Relaxed point defects in Tb5Mg24 (I-43m)

Each is one defect in a periodic cell, named by the atoms that it adds and removes. Nearby atoms may have rearranged, and its site needn't be the most stable one. Unless it was free, the lattice is the bulk crystal's, which may come from another functional.

One interstitial H atom (HMg24Tb5), relaxed in r2SCAN with the lattice free:
30
Lattice="-5.5922 -5.5947 5.5922 5.6283 -5.6669 -5.6283 5.6663 -5.6308 5.6302" pbc="T T T"
Mg 6.652 -6.671 -2.479
Mg 1.627 -5.279 -1.623
Mg 3.189 -10.252 -1.023
Mg 1.044 -8.086 -1.041
Mg 4.031 -7.251 -0.373
Mg 3.233 -12.28 1.019
Mg 8.135 -10.274 1.006
Mg -0.979 -8.073 0.983
Mg 1.03 -3.166 1.004
Mg 6.043 -12.882 1.603
Mg 5.321 -9.625 1.624
Mg 1.646 -5.986 1.601
Mg -1.568 -5.251 1.571
Tb 2.154 -9.143 2.087
Tb -2.108 -2.111 2.111
Mg 4.614 -6.649 2.436
Mg -0.964 -10.238 3.127
Tb 3.583 -14.774 3.48
Tb -3.449 -7.721 3.453
Mg 4.068 -11.617 3.988
Mg -0.311 -7.237 3.987
H -4.029 -5.759 4.032
Mg 0.385 -4.01 4.007
Mg 4.666 -8.797 4.603
Mg 2.52 -6.635 4.61
Mg 1.662 -9.641 5.248
Tb -5.538 -5.583 5.541
Mg 1.683 -12.868 5.944
Mg -1.583 -9.589 5.94
Mg 1.065 -10.216 8.073
